Relaxed structures from a DFT study of HCHO adsorbed on fluorinated monoclinic HfO2(-111), with 18.3 F per nm²

They can include metastable forms and reference structures, such as a clean host or a free molecule. Learned potentials proposed many of the starting structures, and made any amorphous part.

A slab (CF48H2Hf36O49), relaxed in r2SCAN+rVV10 with the first 48 atoms held:
136
Lattice="11.8704 0 0 -4.9449 11.0328 0 0 0 28" pbc="T T F"
F 9.338 1.95 5.002
F 3.736 5.632 5
F -1.868 9.308 5
F 6.496 1.331 5.55
F 0.893 5.012 5.549
F 7.156 8.689 5.55
F 2.478 2.905 5.79
F 8.741 6.584 5.793
F 3.136 10.257 5.793
F -0.059 2.375 5.91
F 6.208 6.051 5.912
F 0.603 9.726 5.913
F 7.902 3.656 6.112
F 2.297 7.333 6.113
F -3.308 11.009 6.113
F 10.588 0.273 6.436
F 4.982 3.952 6.436
F -0.624 7.63 6.437
O 4.238 0.622 6.831
Hf 9.644 2.478 6.787
O -1.368 4.301 6.831
Hf 4.039 6.155 6.787
O 4.898 7.978 6.832
Hf -1.566 9.832 6.787
Hf 6.326 0.195 7.047
Hf 0.721 3.875 7.045
Hf 6.986 7.552 7.046
Hf 3.796 2.488 7.232
Hf -1.809 6.166 7.234
Hf 4.457 9.844 7.234
F 8.348 0.873 7.5
F 2.743 4.551 7.499
F -2.862 8.229 7.502
Hf 0.484 0.349 7.714
Hf 6.749 4.027 7.713
Hf 1.143 7.705 7.713
F 1.806 2.053 7.871
O 5.873 2.157 7.941
F 8.072 5.729 7.873
O 0.267 5.835 7.941
F 2.467 9.407 7.875
O 6.533 9.512 7.942
O -0.677 2.062 8.205
O 5.588 5.74 8.205
O -0.017 9.419 8.206
O 8.494 3.226 8.455
O 2.889 6.904 8.455
O -2.716 10.583 8.455
O 3.814 2.917 9.164
O -1.793 6.59 9.185
O 4.472 10.264 9.175
O 6.604 0.202 9.481
O 0.992 3.885 9.484
O 7.274 7.567 9.51
O 0.216 0.246 9.817
O 6.477 3.931 9.816
O 0.868 7.607 9.82
Hf 5.509 1.971 10.085
Hf -0.11 5.657 10.12
Hf 6.15 9.337 10.113
O 4.203 0.423 10.251
Hf -0.295 2.312 10.284
O -1.394 4.094 10.282
Hf 5.981 6.002 10.302
O 4.865 7.778 10.265
Hf 0.373 9.672 10.295
O 9.626 1.684 10.505
Hf 8.526 3.462 10.506
O 4.038 5.364 10.545
Hf 2.925 7.146 10.514
O -1.581 9.04 10.54
Hf -2.672 10.831 10.495
Hf 8.364 0.127 10.73
Hf 2.746 3.809 10.703
Hf -2.838 7.465 10.746
O 1.758 1.853 10.977
O 8.033 5.522 10.989
O 2.427 9.204 10.979
O 7.238 1.898 11.337
O 1.65 5.582 11.335
O -3.962 9.26 11.373
O 4.425 2.846 11.626
O -1.183 6.514 11.697
O 5.117 10.243 11.66
O -0.289 2.494 12.343
O 0.413 9.975 12.331
O 6.042 6.315 12.351
O 2.599 0.038 12.602
O 8.878 3.672 12.587
O 3.282 7.394 12.619
O 2.37 3.608 12.833
F 6.397 3.759 12.915
O -3.227 7.274 12.917
F 0.819 7.436 12.924
O 3.018 10.984 12.863
Hf 1.469 1.767 13.071
Hf 7.753 5.419 13.07
Hf 2.135 9.129 13.062
F 0.157 0.016 13.188
F 5.482 1.241 13.319
F -0.05 4.846 13.313
F 6.14 8.687 13.432
Hf 4.421 3.281 13.566
Hf -3.578 9.268 13.587
Hf 7.514 1.947 13.721
Hf 1.985 5.579 13.731
Hf -1.096 6.953 13.697
Hf 5.036 10.663 13.673
O -1.542 8.857 13.785
O 4.084 5.173 13.861
O 9.565 1.534 13.96
Hf -1.411 3.313 14.02
Hf -0.741 10.692 14.048
Hf 4.878 7.023 14.057
F -2.305 5.383 14.266
F 3.237 1.795 14.365
F 3.836 9.148 14.383
F 0.359 2.218 14.69
F 6.66 5.856 14.702
F 0.967 9.457 14.678
F 8.229 3.464 14.884
F -2.814 10.668 14.914
F 5.733 2.9 15.017
F 0.415 6.431 14.971
F 2.833 6.985 14.955
F 7.341 0.796 15.223
F 1.963 4.372 15.212
F 7.846 8.39 15.225
F 5.939 10.49 15.35
F 4.54 0.139 15.841
F -1.166 3.82 15.836
O -1.693 7.304 15.874
F 5.2 7.482 15.861
H 8.573 6.178 16.382
C -2.567 6.953 16.643
H -2.623 7.41 17.637

A slab (CF48H2Hf36O49), relaxed in r2SCAN+rVV10 with the first 48 atoms held:
136
Lattice="11.8704 0 0 -4.9449 11.0328 0 0 0 28" pbc="T T F"
F 9.338 1.95 5.002
F 3.736 5.632 5
F -1.868 9.308 5
F 6.496 1.331 5.55
F 0.893 5.012 5.549
F 7.156 8.689 5.55
F 2.478 2.905 5.79
F 8.741 6.584 5.793
F 3.136 10.257 5.793
F -0.059 2.375 5.91
F 6.208 6.051 5.912
F 0.603 9.726 5.913
F 7.902 3.656 6.112
F 2.297 7.333 6.113
F -3.308 11.009 6.113
F 10.588 0.273 6.436
F 4.982 3.952 6.436
F -0.624 7.63 6.437
O 4.238 0.622 6.831
Hf 9.644 2.478 6.787
O -1.368 4.301 6.831
Hf 4.039 6.155 6.787
O 4.898 7.978 6.832
Hf -1.566 9.832 6.787
Hf 6.326 0.195 7.047
Hf 0.721 3.875 7.045
Hf 6.986 7.552 7.046
Hf 3.796 2.488 7.232
Hf -1.809 6.166 7.234
Hf 4.457 9.844 7.234
F 8.348 0.873 7.5
F 2.743 4.551 7.499
F -2.862 8.229 7.502
Hf 0.484 0.349 7.714
Hf 6.749 4.027 7.713
Hf 1.143 7.705 7.713
F 1.806 2.053 7.871
O 5.873 2.157 7.941
F 8.072 5.729 7.873
O 0.267 5.835 7.941
F 2.467 9.407 7.875
O 6.533 9.512 7.942
O -0.677 2.062 8.205
O 5.588 5.74 8.205
O -0.017 9.419 8.206
O 8.494 3.226 8.455
O 2.889 6.904 8.455
O -2.716 10.583 8.455
O 3.811 2.912 9.184
O -1.793 6.585 9.175
O 4.475 10.273 9.166
O 6.597 0.208 9.485
O 1.009 3.889 9.508
O 7.264 7.557 9.482
O 0.211 0.253 9.817
O 6.473 3.929 9.82
O 0.876 7.601 9.816
Hf 5.495 1.98 10.12
Hf -0.115 5.66 10.113
Hf 6.169 9.325 10.087
O 4.211 0.417 10.283
Hf -0.285 2.324 10.302
O -1.4 4.101 10.265
Hf 5.978 5.994 10.294
O 4.863 7.778 10.251
Hf 0.365 9.667 10.285
O 9.643 1.687 10.545
Hf 8.53 3.469 10.514
O 4.024 5.363 10.54
Hf 2.933 7.153 10.494
O -1.584 9.039 10.505
Hf -2.684 10.817 10.506
Hf 8.351 0.131 10.704
Hf 2.767 3.787 10.745
Hf -2.847 7.481 10.731
O 1.767 1.844 10.988
O 8.032 5.526 10.98
O 2.418 9.207 10.978
O 7.255 1.904 11.335
O -3.972 9.252 11.337
O 1.643 5.582 11.372
O 5.085 10.201 11.627
O 4.422 2.836 11.696
O -1.147 6.565 11.66
O 6.018 6.296 12.331
O 0.371 9.849 12.344
O -0.223 2.637 12.351
O 8.888 3.717 12.618
O 3.259 7.392 12.602
O -2.333 11.026 12.587
O 3.03 10.963 12.833
F 0.132 0.082 12.917
O 2.379 3.597 12.916
F 6.424 3.757 12.924
O -3.247 7.306 12.863
Hf 1.488 1.742 13.069
Hf 7.74 5.451 13.062
Hf 2.13 9.121 13.071
F 0.817 7.371 13.189
F 5.555 1.168 13.312
F 6.142 8.596 13.32
F -0.125 5.009 13.432
Hf 2.028 5.59 13.586
Hf 5.081 10.636 13.567
Hf 7.59 1.901 13.731
Hf 4.508 3.275 13.697
Hf -1.229 6.985 13.674
Hf -3.696 9.301 13.721
O 4.064 5.178 13.786
O 9.689 1.495 13.861
Hf 4.865 7.014 14.049
O -1.645 8.888 13.96
Hf -0.751 10.668 14.02
Hf -1.388 3.346 14.057
F 3.299 1.704 14.265
F -2.43 5.469 14.384
F 3.897 9.15 14.365
F 0.395 2.179 14.702
F 6.572 5.779 14.678
F 1.019 9.572 14.691
F 2.792 6.99 14.913
F -2.98 10.817 14.885
F 6.019 2.753 14.971
F 8.437 3.308 14.954
F 6.393 10.255 15.017
F 7.567 0.695 15.213
F 1.582 4.714 15.225
F 8.001 8.15 15.223
F -0.328 6.812 15.351
F 4.441 0.144 15.835
F 5.201 7.494 15.842
O 3.91 3.623 15.875
F -1.066 3.803 15.862
H 2.31 2.488 16.385
C 3.041 3.264 16.646
H 2.987 3.716 17.643

A slab (CF48H2Hf36O49), relaxed in r2SCAN+rVV10 with the first 48 atoms held:
136
Lattice="11.8704 0 0 -4.9449 11.0328 0 0 0 28" pbc="T T F"
F 9.338 1.95 5.002
F 3.736 5.632 5
F -1.868 9.308 5
F 6.496 1.331 5.55
F 0.893 5.012 5.549
F 7.156 8.689 5.55
F 2.478 2.905 5.79
F 8.741 6.584 5.793
F 3.136 10.257 5.793
F -0.059 2.375 5.91
F 6.208 6.051 5.912
F 0.603 9.726 5.913
F 7.902 3.656 6.112
F 2.297 7.333 6.113
F -3.308 11.009 6.113
F 10.588 0.273 6.436
F 4.982 3.952 6.436
F -0.624 7.63 6.437
O 4.238 0.622 6.831
Hf 9.644 2.478 6.787
O -1.368 4.301 6.831
Hf 4.039 6.155 6.787
O 4.898 7.978 6.832
Hf -1.566 9.832 6.787
Hf 6.326 0.195 7.047
Hf 0.721 3.875 7.045
Hf 6.986 7.552 7.046
Hf 3.796 2.488 7.232
Hf -1.809 6.166 7.234
Hf 4.457 9.844 7.234
F 8.348 0.873 7.5
F 2.743 4.551 7.499
F -2.862 8.229 7.502
Hf 0.484 0.349 7.714
Hf 6.749 4.027 7.713
Hf 1.143 7.705 7.713
F 1.806 2.053 7.871
O 5.873 2.157 7.941
F 8.072 5.729 7.873
O 0.267 5.835 7.941
F 2.467 9.407 7.875
O 6.533 9.512 7.942
O -0.677 2.062 8.205
O 5.588 5.74 8.205
O -0.017 9.419 8.206
O 8.494 3.226 8.455
O 2.889 6.904 8.455
O -2.716 10.583 8.455
O 3.812 2.92 9.164
O -1.794 6.588 9.188
O 4.474 10.265 9.173
O 6.602 0.202 9.476
O 0.993 3.885 9.489
O 7.275 7.562 9.51
O 0.216 0.246 9.817
O 6.479 3.935 9.817
O 0.869 7.607 9.82
Hf 5.507 1.972 10.082
Hf -0.109 5.66 10.125
Hf 6.15 9.334 10.11
O 4.204 0.422 10.247
Hf -0.292 2.312 10.288
O -1.392 4.096 10.287
Hf 5.984 6.001 10.309
O 4.865 7.777 10.261
Hf 0.372 9.671 10.29
O 9.629 1.686 10.512
Hf 8.526 3.467 10.508
Hf 2.928 7.146 10.514
O -1.581 9.039 10.543
Hf -2.673 10.829 10.49
O 4.039 5.363 10.552
Hf 8.362 0.13 10.723
Hf 2.745 3.807 10.709
Hf -2.839 7.461 10.752
O 1.762 1.847 10.985
O 8.038 5.522 11.007
O 2.424 9.208 10.975
O 7.235 1.9 11.328
O 1.652 5.584 11.339
O -3.963 9.255 11.367
O 4.423 2.844 11.624
O -1.175 6.527 11.703
O 5.107 10.234 11.653
O -0.273 2.507 12.347
O 0.408 9.968 12.331
O 6.052 6.326 12.354
O 2.615 0.023 12.591
O 8.869 3.655 12.584
O 3.287 7.405 12.616
O 2.371 3.605 12.844
F 6.39 3.77 12.907
O -3.216 7.284 12.932
F 0.818 7.447 12.932
O 3.019 10.994 12.855
F 0.146 0.027 13.122
Hf 1.478 1.755 13.083
Hf 7.756 5.417 13.098
Hf 2.145 9.135 13.058
F 5.497 1.249 13.316
F -0.031 4.862 13.327
F 6.149 8.695 13.432
Hf 4.421 3.298 13.561
Hf -3.593 9.284 13.584
Hf 7.522 1.965 13.705
Hf 1.985 5.591 13.736
Hf -1.1 6.968 13.709
Hf 5.039 10.678 13.659
O 4.076 5.188 13.86
O -1.547 8.875 13.871
O 9.564 1.544 13.968
Hf -1.398 3.319 14.014
Hf -0.735 10.709 14.017
Hf 4.883 7.034 14.06
F -2.276 5.364 14.226
F 3.266 1.786 14.359
F 3.844 9.165 14.379
F 0.369 2.213 14.692
F 6.639 5.87 14.704
F 0.991 9.494 14.675
F 8.189 3.507 14.858
F -2.906 10.752 14.87
F 5.707 2.913 15.021
F 0.409 6.471 14.987
F 2.829 7.008 14.951
F 7.33 0.826 15.217
F 1.955 4.395 15.224
F 7.864 8.426 15.238
F 5.98 10.506 15.316
F -1.177 3.772 15.836
F 4.434 0.018 15.868
O -1.804 7.08 15.908
F 5.193 7.514 15.859
H -1.862 9.025 16.492
C -2.034 7.963 16.712
H -2.409 7.693 17.707

A slab (CF48H2Hf36O49), relaxed in r2SCAN+rVV10 with the first 48 atoms held:
136
Lattice="11.8704 0 0 -4.9449 11.0328 0 0 0 28" pbc="T T F"
F 9.338 1.95 5.002
F 3.736 5.632 5
F -1.868 9.308 5
F 6.496 1.331 5.55
F 0.893 5.012 5.549
F 7.156 8.689 5.55
F 2.478 2.905 5.79
F 8.741 6.584 5.793
F 3.136 10.257 5.793
F -0.059 2.375 5.91
F 6.208 6.051 5.912
F 0.603 9.726 5.913
F 7.902 3.656 6.112
F 2.297 7.333 6.113
F -3.308 11.009 6.113
F 10.588 0.273 6.436
F 4.982 3.952 6.436
F -0.624 7.63 6.437
O 4.238 0.622 6.831
Hf 9.644 2.478 6.787
O -1.368 4.301 6.831
Hf 4.039 6.155 6.787
O 4.898 7.978 6.832
Hf -1.566 9.832 6.787
Hf 6.326 0.195 7.047
Hf 0.721 3.875 7.045
Hf 6.986 7.552 7.046
Hf 3.796 2.488 7.232
Hf -1.809 6.166 7.234
Hf 4.457 9.844 7.234
F 8.348 0.873 7.5
F 2.743 4.551 7.499
F -2.862 8.229 7.502
Hf 0.484 0.349 7.714
Hf 6.749 4.027 7.713
Hf 1.143 7.705 7.713
F 1.806 2.053 7.871
O 5.873 2.157 7.941
F 8.072 5.729 7.873
O 0.267 5.835 7.941
F 2.467 9.407 7.875
O 6.533 9.512 7.942
O -0.677 2.062 8.205
O 5.588 5.74 8.205
O -0.017 9.419 8.206
O 8.494 3.226 8.455
O 2.889 6.904 8.455
O -2.716 10.583 8.455
O 3.812 2.908 9.174
O -1.791 6.595 9.165
O 4.472 10.268 9.186
O 6.614 0.212 9.509
O 0.999 3.88 9.481
O 7.257 7.563 9.485
O 0.208 0.252 9.821
O 6.482 3.924 9.817
O 0.871 7.608 9.816
Hf 5.49 1.982 10.112
Hf -0.096 5.648 10.086
Hf 6.156 9.335 10.121
O -1.402 4.101 10.25
O 4.205 0.423 10.265
Hf -0.288 2.317 10.294
Hf 5.971 5.989 10.284
O 4.871 7.772 10.282
Hf 0.375 9.68 10.303
O 9.63 1.685 10.54
Hf 8.538 3.476 10.495
O 4.021 5.362 10.505
Hf 2.921 7.139 10.506
O -1.567 9.042 10.545
Hf -2.679 10.824 10.515
Hf 8.372 0.11 10.747
Hf 2.758 3.804 10.729
Hf -2.859 7.487 10.704
O 1.767 1.849 10.979
O 8.023 5.53 10.978
O 2.427 9.199 10.989
O 1.633 5.575 11.337
O -3.955 9.259 11.335
O 7.248 1.905 11.372
O -1.18 6.524 11.627
O 4.457 2.887 11.659
O 5.082 10.192 11.698
O -0.247 2.619 12.331
O 5.977 6.172 12.343
O 0.437 9.992 12.352
O 2.623 0.041 12.619
O 8.865 3.716 12.601
O 3.272 7.349 12.587
O -3.236 7.286 12.834
F 0.159 0.081 12.925
O 2.358 3.63 12.862
F 0.792 7.437 12.916
O 3.039 10.952 12.917
Hf 1.475 1.774 13.062
Hf 7.735 5.444 13.071
Hf 2.148 9.097 13.071
F 6.422 3.694 13.184
F -0.123 4.919 13.321
F 6.216 8.524 13.313
F 5.48 1.331 13.432
Hf 7.631 1.913 13.588
Hf -1.185 6.959 13.567
Hf 4.376 3.308 13.672
Hf 1.909 5.625 13.722
Hf -3.621 9.257 13.732
Hf 5.169 10.632 13.697
O 9.668 1.502 13.786
O -1.522 8.851 13.862
Hf -1.401 3.337 14.049
O 3.96 5.211 13.962
Hf 4.855 6.991 14.02
Hf -0.728 10.701 14.058
F 3.96 9.06 14.265
F 3.176 1.794 14.384
F -2.368 5.473 14.366
F 0.307 2.103 14.678
F 6.624 5.895 14.69
F 1.054 9.534 14.703
F 8.393 3.316 14.912
F 2.623 7.143 14.884
F 0.127 6.579 15.018
F 6.679 10.11 14.972
F -2.773 10.665 14.954
F 7.189 1.034 15.225
F 1.735 4.474 15.223
F 8.226 8.051 15.214
F 5.284 3.135 15.347
F -1.068 3.815 15.843
F 5.1 7.499 15.835
F 4.539 0.128 15.862
O 4.569 10.982 15.877
H 2.974 9.841 16.382
C 3.701 10.619 16.646
H 8.591 0.034 17.645

A slab (CF48H2Hf36O49), relaxed in r2SCAN+rVV10 with the first 48 atoms held:
136
Lattice="11.8704 0 0 -4.9449 11.0328 0 0 0 28" pbc="T T F"
F 9.338 1.95 5.002
F 3.736 5.632 5
F -1.868 9.308 5
F 6.496 1.331 5.55
F 0.893 5.012 5.549
F 7.156 8.689 5.55
F 2.478 2.905 5.79
F 8.741 6.584 5.793
F 3.136 10.257 5.793
F -0.059 2.375 5.91
F 6.208 6.051 5.912
F 0.603 9.726 5.913
F 7.902 3.656 6.112
F 2.297 7.333 6.113
F -3.308 11.009 6.113
F 10.588 0.273 6.436
F 4.982 3.952 6.436
F -0.624 7.63 6.437
O 4.238 0.622 6.831
Hf 9.644 2.478 6.787
O -1.368 4.301 6.831
Hf 4.039 6.155 6.787
O 4.898 7.978 6.832
Hf -1.566 9.832 6.787
Hf 6.326 0.195 7.047
Hf 0.721 3.875 7.045
Hf 6.986 7.552 7.046
Hf 3.796 2.488 7.232
Hf -1.809 6.166 7.234
Hf 4.457 9.844 7.234
F 8.348 0.873 7.5
F 2.743 4.551 7.499
F -2.862 8.229 7.502
Hf 0.484 0.349 7.714
Hf 6.749 4.027 7.713
Hf 1.143 7.705 7.713
F 1.806 2.053 7.871
O 5.873 2.157 7.941
F 8.072 5.729 7.873
O 0.267 5.835 7.941
F 2.467 9.407 7.875
O 6.533 9.512 7.942
O -0.677 2.062 8.205
O 5.588 5.74 8.205
O -0.017 9.419 8.206
O 8.494 3.226 8.455
O 2.889 6.904 8.455
O -2.716 10.583 8.455
O 3.811 2.915 9.169
O -1.794 6.59 9.173
O 4.471 10.267 9.172
O 6.601 0.2 9.477
O 0.995 3.882 9.48
O 7.262 7.555 9.482
O 0.211 0.25 9.817
O 6.477 3.929 9.816
O 0.872 7.607 9.815
Hf 5.503 1.971 10.087
Hf -0.103 5.65 10.089
Hf 6.165 9.328 10.091
O 4.211 0.418 10.265
Hf -0.294 2.312 10.302
O -1.395 4.098 10.273
Hf 5.974 5.988 10.298
O 4.871 7.775 10.27
Hf 0.368 9.666 10.298
O 9.63 1.682 10.532
Hf 8.53 3.467 10.515
O 4.026 5.362 10.536
Hf 2.926 7.149 10.511
O -1.578 9.039 10.537
Hf -2.68 10.825 10.513
Hf 8.344 0.13 10.715
Hf 2.739 3.808 10.712
Hf -2.867 7.486 10.721
O 1.76 1.852 10.982
O 8.03 5.525 10.992
O 2.423 9.207 10.99
O 7.24 1.899 11.33
O 1.64 5.583 11.334
O -3.964 9.256 11.332
O 4.428 2.859 11.635
O -1.171 6.546 11.64
O 5.094 10.221 11.64
O -0.267 2.546 12.356
O 6.004 6.232 12.351
O 0.402 9.914 12.353
O 2.655 0.052 12.604
O 8.905 3.697 12.608
O 3.306 7.399 12.608
F 0.176 0.043 12.943
O 2.366 3.623 12.855
F 6.426 3.729 12.933
O -3.239 7.295 12.864
F 0.83 7.413 12.94
O 3.032 10.981 12.858
Hf 1.489 1.758 13.079
Hf 7.754 5.424 13.086
Hf 2.155 9.118 13.088
F 5.497 1.224 13.32
F -0.098 4.894 13.307
F 6.159 8.572 13.319
Hf 4.438 3.284 13.573
Hf -1.159 6.963 13.576
Hf 5.109 10.653 13.578
Hf 7.529 1.913 13.747
Hf 1.923 5.587 13.739
Hf -3.689 9.25 13.768
O 9.608 1.481 13.993
O 4.006 5.157 13.959
Hf 4.858 6.982 14.035
O -1.598 8.832 13.963
Hf -0.75 10.661 14.034
Hf -1.407 3.316 14.073
F -2.343 5.48 14.333
F 3.247 1.828 14.379
F 3.918 9.186 14.373
F 0.349 2.103 14.691
F 6.604 5.81 14.69
F 1.002 9.485 14.693
F 8.285 3.415 14.902
F 2.709 7.069 14.905
F -2.892 10.737 14.909
F 5.754 2.884 15.019
F 0.177 6.538 15.012
F 6.429 10.222 15.021
F 7.348 0.779 15.25
F 1.761 4.45 15.252
F 8.017 8.111 15.263
F 4.506 0.148 15.821
F 5.161 7.498 15.825
O -1.069 3.815 15.881
C -1.006 4.534 17.039
F -1.84 5.646 16.953
H 0.009 4.907 17.198
H -1.364 3.931 17.877
